Relaxed structures: BaVNiP2

Films of BaVNiP2 with (100) faces were cut to different thicknesses. Each has the bulk's composition, and bare surfaces. The in-plane lattice was held at the bulk's, and all atoms relaxed.

The (100) surface of BaVNiP2 (I-4m2), 3.9 Å film, spin-polarized, relaxed in PBEsol:
10
Lattice="3.8597 0 0 0 12.5113 0 0 0 14.9298" pbc="T T F"
P 1.93 1.943 5.227
V 0 3.145 5.464
Ni 1.93 3.155 7.069
Ba 0 0.228 7.171
P 1.93 10.296 7.384
P 0 4.04 7.546
Ba 1.93 6.483 7.759
Ni 0 9.411 7.861
V 1.93 9.401 9.466
P 0 8.199 9.703

The (100) surface of BaVNiP2 (I-4m2), 3.9 Å film, spin-polarized, relaxed in r2SCAN:
10
Lattice="3.9038 0 0 0 12.7832 0 0 0 14.9298" pbc="T T F"
P 1.952 2 5.178
V 0 3.203 5.411
Ni 1.952 3.252 7.007
Ba 0 0.199 7.099
P 1.952 10.521 7.433
P 0 4.129 7.497
Ba 1.952 6.591 7.831
Ni 0 9.643 7.923
V 1.952 9.595 9.518
P 0 8.392 9.752

The (100) surface of BaVNiP2 (I-4m2), 5.8 Å film, spin-polarized, relaxed in PBEsol (doubtful: the cells may differ in a second way, such as a distortion that only some of them made, so their differences needn't come from the stated change):
15
Lattice="3.8597 0 0 0 12.5113 0 0 0 16.8596" pbc="T T F"
Ba 1.93 6.31 6.423
P 1.93 10.314 6.483
P 1.93 2.037 6.617
V 0 3.251 6.578
Ni 0 9.342 6.747
Ni 1.93 3.464 8.43
P 0 4.629 8.43
P 0 7.907 8.43
V 1.93 9.162 8.43
Ba 0 12.42 8.43
Ni 0 9.342 10.113
P 1.93 2.037 10.242
V 0 3.251 10.282
Ba 1.93 6.31 10.437
P 1.93 10.314 10.376

The (100) surface of BaVNiP2 (I-4m2), 7.7 Å film, spin-polarized, relaxed in PBEsol:
20
Lattice="3.8597 0 0 0 12.5113 0 0 0 18.7894" pbc="T T F"
P 1.93 2.164 6.237
V 0 3.355 6.391
Ba 1.93 6.585 6.722
P 1.93 9.991 6.728
Ni 0 9.082 7.176
Ba 0 12.394 7.69
Ni 1.93 3.416 8.163
P 0 4.631 8.332
V 1.93 9.216 8.877
P 0 7.978 9.074
P 1.93 1.722 9.716
V 0 2.96 9.912
P 1.93 10.887 10.458
Ni 0 9.672 10.627
Ba 1.93 6.139 11.099
Ni 1.93 2.826 11.614
Ba 0 0.329 12.067
P 0 3.736 12.061
V 1.93 9.611 12.399
P 0 8.42 12.553

The (100) surface of BaVNiP2 (I-4m2), 7.7 Å film, spin-polarized, relaxed in r2SCAN:
20
Lattice="3.9038 0 0 0 12.7832 0 0 0 18.7894" pbc="T T F"
P 1.952 2.174 5.912
V 0 3.38 6.026
Ba 1.952 6.772 6.838
P 1.952 10.232 6.861
Ni 0 9.368 7.309
Ba 0 12.772 7.471
Ni 1.952 3.359 7.893
P 0 4.575 8.033
V 1.952 9.456 9.025
P 0 8.219 9.197
P 1.952 1.827 9.593
V 0 3.064 9.765
P 1.952 10.967 10.757
Ni 0 9.751 10.897
Ba 1.952 6.38 11.318
Ni 1.952 2.977 11.481
P 0 3.841 11.928
Ba 0 0.38 11.951
V 1.952 9.772 12.764
P 0 8.566 12.877
